Relaxed structures from a DFT study of C2H5 adsorbed on Mo(110)

They can include metastable forms and reference structures, such as a clean host or a free molecule. Learned potentials proposed many of the starting structures, and made any amorphous part.

A slab (C2H5Mo64), relaxed in rev-vdW-DF2 with the first 32 atoms held:
71
Lattice="10.9074 0 0 -3.6358 10.2836 0 0 0 22.5" pbc="T T F"
Mo 0 0 6
Mo 2.727 0 6
Mo 5.454 0 6
Mo 8.181 0 6
Mo -0.909 2.571 6
Mo 1.818 2.571 6
Mo 4.545 2.571 6
Mo 7.272 2.571 6
Mo -1.818 5.142 6
Mo 0.909 5.142 6
Mo 3.636 5.142 6
Mo 6.363 5.142 6
Mo -2.727 7.713 6
Mo 0 7.713 6
Mo 2.727 7.713 6
Mo 5.454 7.713 6
Mo 0.909 1.285 8.226
Mo 3.636 1.285 8.226
Mo 6.363 1.285 8.226
Mo 9.089 1.285 8.226
Mo 0 3.856 8.226
Mo 2.727 3.856 8.226
Mo 5.454 3.856 8.226
Mo 8.181 3.856 8.226
Mo -0.909 6.427 8.226
Mo 1.818 6.427 8.226
Mo 4.545 6.427 8.226
Mo 7.272 6.427 8.226
Mo -1.818 8.998 8.226
Mo 0.909 8.998 8.226
Mo 3.636 8.998 8.226
Mo 6.363 8.998 8.226
Mo 5.453 0 10.467
Mo 8.178 0.001 10.458
Mo 10.905 0 10.463
Mo 1.817 2.571 10.456
Mo 4.547 2.574 10.467
Mo 7.271 2.555 10.451
Mo 9.992 2.569 10.463
Mo 0.909 5.148 10.462
Mo 3.635 5.144 10.463
Mo 6.374 5.138 10.473
Mo 9.082 5.147 10.463
Mo -2.719 7.703 10.473
Mo 0.014 7.719 10.451
Mo 2.725 7.715 10.458
Mo 5.459 7.709 10.461
Mo -0.912 10.28 10.467
Mo 0.914 1.28 12.61
Mo 3.638 1.284 12.599
Mo 6.374 1.288 12.605
Mo 9.089 1.31 12.607
Mo 0.069 3.808 12.582
Mo 5.439 3.844 12.588
Mo 2.734 3.853 12.61
Mo 8.204 3.86 12.63
Mo -0.905 6.403 12.629
Mo 1.795 6.42 12.607
Mo 4.516 6.422 12.574
Mo -1.811 9.016 12.588
Mo 0.911 8.986 12.605
Mo 3.635 8.999 12.596
Mo 6.358 9.027 12.574
Mo 7.273 6.426 12.694
C 8.489 5.566 14.39
H 6.642 6.875 14.589
H 8.501 4.469 14.679
H -1.381 5.921 14.679
C 7.443 6.305 15.209
H 6.833 5.625 15.819
H 7.88 7.103 15.825

A slab (C2H5Mo64), relaxed in rev-vdW-DF2 with the first 32 atoms held:
71
Lattice="10.9074 0 0 -3.6358 10.2836 0 0 0 22.5" pbc="T T F"
Mo 0 0 6
Mo 2.727 0 6
Mo 5.454 0 6
Mo 8.181 0 6
Mo -0.909 2.571 6
Mo 1.818 2.571 6
Mo 4.545 2.571 6
Mo 7.272 2.571 6
Mo -1.818 5.142 6
Mo 0.909 5.142 6
Mo 3.636 5.142 6
Mo 6.363 5.142 6
Mo -2.727 7.713 6
Mo 0 7.713 6
Mo 2.727 7.713 6
Mo 5.454 7.713 6
Mo 0.909 1.285 8.226
Mo 3.636 1.285 8.226
Mo 6.363 1.285 8.226
Mo 9.089 1.285 8.226
Mo 0 3.856 8.226
Mo 2.727 3.856 8.226
Mo 5.454 3.856 8.226
Mo 8.181 3.856 8.226
Mo -0.909 6.427 8.226
Mo 1.818 6.427 8.226
Mo 4.545 6.427 8.226
Mo 7.272 6.427 8.226
Mo -1.818 8.998 8.226
Mo 0.909 8.998 8.226
Mo 3.636 8.998 8.226
Mo 6.363 8.998 8.226
Mo 5.452 0 10.461
Mo 8.18 -0.001 10.459
Mo 10.905 0 10.463
Mo -0.905 2.572 10.451
Mo 1.821 2.574 10.466
Mo 4.547 2.559 10.456
Mo 7.269 2.567 10.464
Mo 0.912 5.145 10.454
Mo 3.643 5.138 10.473
Mo 6.363 5.146 10.466
Mo 9.085 5.151 10.47
Mo -2.72 7.718 10.46
Mo 0.001 7.714 10.463
Mo 2.724 7.716 10.453
Mo 5.466 7.705 10.475
Mo -0.911 10.282 10.472
Mo 0.91 1.286 12.598
Mo 3.643 1.293 12.605
Mo 6.364 1.3 12.611
Mo 9.094 1.284 12.608
Mo 8.247 3.803 12.576
Mo 0.002 3.854 12.612
Mo 2.712 3.866 12.584
Mo 5.51 3.851 12.635
Mo -0.895 6.42 12.579
Mo 1.829 6.429 12.609
Mo 4.489 6.483 12.614
Mo -1.829 8.994 12.602
Mo 0.908 8.998 12.592
Mo 3.629 9.016 12.605
Mo 6.361 9.018 12.596
Mo 7.241 6.408 12.716
C 5.74 5.578 14.346
H 5.528 4.489 14.622
H 7.916 6.3 14.605
H 4.811 6.116 14.714
C 6.931 6.054 15.175
H 6.703 6.965 15.742
H 7.295 5.265 15.85

A slab (C2H5Mo64), relaxed in rev-vdW-DF2 with the first 32 atoms held:
71
Lattice="10.9074 0 0 -3.6358 10.2836 0 0 0 22.5" pbc="T T F"
Mo 0 0 6
Mo 2.727 0 6
Mo 5.454 0 6
Mo 8.181 0 6
Mo -0.909 2.571 6
Mo 1.818 2.571 6
Mo 4.545 2.571 6
Mo 7.272 2.571 6
Mo -1.818 5.142 6
Mo 0.909 5.142 6
Mo 3.636 5.142 6
Mo 6.363 5.142 6
Mo -2.727 7.713 6
Mo 0 7.713 6
Mo 2.727 7.713 6
Mo 5.454 7.713 6
Mo 0.909 1.285 8.226
Mo 3.636 1.285 8.226
Mo 6.363 1.285 8.226
Mo 9.089 1.285 8.226
Mo 0 3.856 8.226
Mo 2.727 3.856 8.226
Mo 5.454 3.856 8.226
Mo 8.181 3.856 8.226
Mo -0.909 6.427 8.226
Mo 1.818 6.427 8.226
Mo 4.545 6.427 8.226
Mo 7.272 6.427 8.226
Mo -1.818 8.998 8.226
Mo 0.909 8.998 8.226
Mo 3.636 8.998 8.226
Mo 6.363 8.998 8.226
Mo -0.001 0.002 10.463
Mo 2.727 0 10.457
Mo 8.193 0.006 10.45
Mo -0.91 2.571 10.467
Mo 1.816 2.571 10.463
Mo 4.544 2.569 10.46
Mo 7.27 2.57 10.467
Mo -1.818 5.144 10.467
Mo 0.907 5.128 10.45
Mo 3.629 5.139 10.465
Mo 6.361 5.143 10.456
Mo -2.725 7.714 10.459
Mo 0.008 7.71 10.473
Mo 2.724 7.715 10.463
Mo 5.454 7.72 10.465
Mo 1.823 10.278 10.472
Mo 0.907 1.287 12.595
Mo 3.643 1.287 12.587
Mo 6.357 1.301 12.591
Mo 9.091 1.276 12.606
Mo 0.01 3.858 12.606
Mo 2.725 3.879 12.601
Mo 5.455 3.852 12.608
Mo 8.185 3.853 12.595
Mo -0.925 6.427 12.591
Mo 1.841 6.445 12.635
Mo 4.614 6.378 12.584
Mo 7.276 6.428 12.608
Mo -1.818 8.991 12.587
Mo 0.906 9 12.649
Mo 3.627 8.971 12.635
Mo 6.341 8.992 12.601
C 2.1 8.156 14.398
H 2.165 7.033 14.618
H 3.18 8.477 14.613
H 0.237 8.357 15.538
H 1.221 9.843 15.494
C 1.266 8.745 15.556
H 1.709 8.483 16.532
